Relaxed structures: Im-3m V(110) on F-43m InP(110)

4 cells of V(110) on 1 of InP(110), with [1-10] along [1-10]; the film is strained by −1.2% and −1.2% in the plane and +1.7% along its normal. The learned potential PET-MAD placed the film on the substrate, for up to three pairs of terminations. DFT then relaxed up to 6 Å on each side of the interface, with the rest of the substrate held and the rest of the film rigid, and the same atoms of each slab alone.

The interface (In11P11V24), relaxed in r2SCAN+rVV10:
46
Lattice="4.162 0 0 0 5.886 0 0 0 48" pbc="T T F"
P 2.079 4.235 7.133
In 4.16 5.468 7.794
In 2.084 2.93 9.354
P 0.002 1.466 9.454
P 2.082 4.383 11.487
In 0.002 5.865 11.547
P 0 1.472 13.594
In 2.081 2.943 13.594
In 0 0 15.675
P 2.081 4.415 15.675
P 0 1.472 17.756
In 2.081 2.943 17.756
In 0 0 19.837
P 2.081 4.415 19.837
P 0 1.472 21.918
In 2.081 2.943 21.918
P 2.079 4.418 24.007
In 4.16 5.868 23.966
P 4.159 1.507 25.986
In 2.078 2.996 26.127
In 4.159 0.472 28.246
P 2.074 3.972 28.504
V 4.154 3.991 30.114
V 2.074 2.455 30.289
V 2.074 5.561 30.282
V 4.154 1.085 30.737
V 2.074 4.074 32.401
V 2.073 1.137 32.52
V 4.154 2.663 32.5
V 4.154 5.495 32.507
V 4.154 1.167 34.631
V 2.073 2.646 34.612
V 4.154 4.112 34.601
V 2.073 5.58 34.632
V 2.074 1.171 36.751
V 4.154 2.643 36.751
V 2.074 4.114 36.751
V 4.154 5.586 36.751
V 4.156 1.167 38.911
V 2.075 2.639 38.911
V 4.156 4.11 38.911
V 2.075 5.582 38.911
V 2.077 1.165 40.915
V 4.158 2.637 40.915
V 2.077 4.108 40.915
V 4.158 5.58 40.915

The strained slab of Im-3m V(110) alone (V24), relaxed in r2SCAN+rVV10:
24
Lattice="4.162 0 0 0 5.886 0 0 0 24" pbc="T T F"
V 4.153 1.172 6.774
V 2.072 2.643 6.774
V 4.153 4.115 6.774
V 2.072 5.586 6.774
V 2.071 1.172 8.796
V 4.152 2.644 8.796
V 2.071 4.115 8.796
V 4.152 5.587 8.796
V 4.152 1.173 10.908
V 2.071 2.644 10.908
V 4.152 4.116 10.908
V 2.071 5.587 10.908
V 2.072 1.171 13.06
V 4.153 2.643 13.06
V 2.072 4.114 13.06
V 4.153 5.586 13.06
V 4.155 1.167 15.219
V 2.074 2.638 15.219
V 4.155 4.11 15.219
V 2.074 5.581 15.219
V 2.076 1.165 17.224
V 4.157 2.637 17.224
V 2.076 4.108 17.224
V 4.157 5.58 17.224
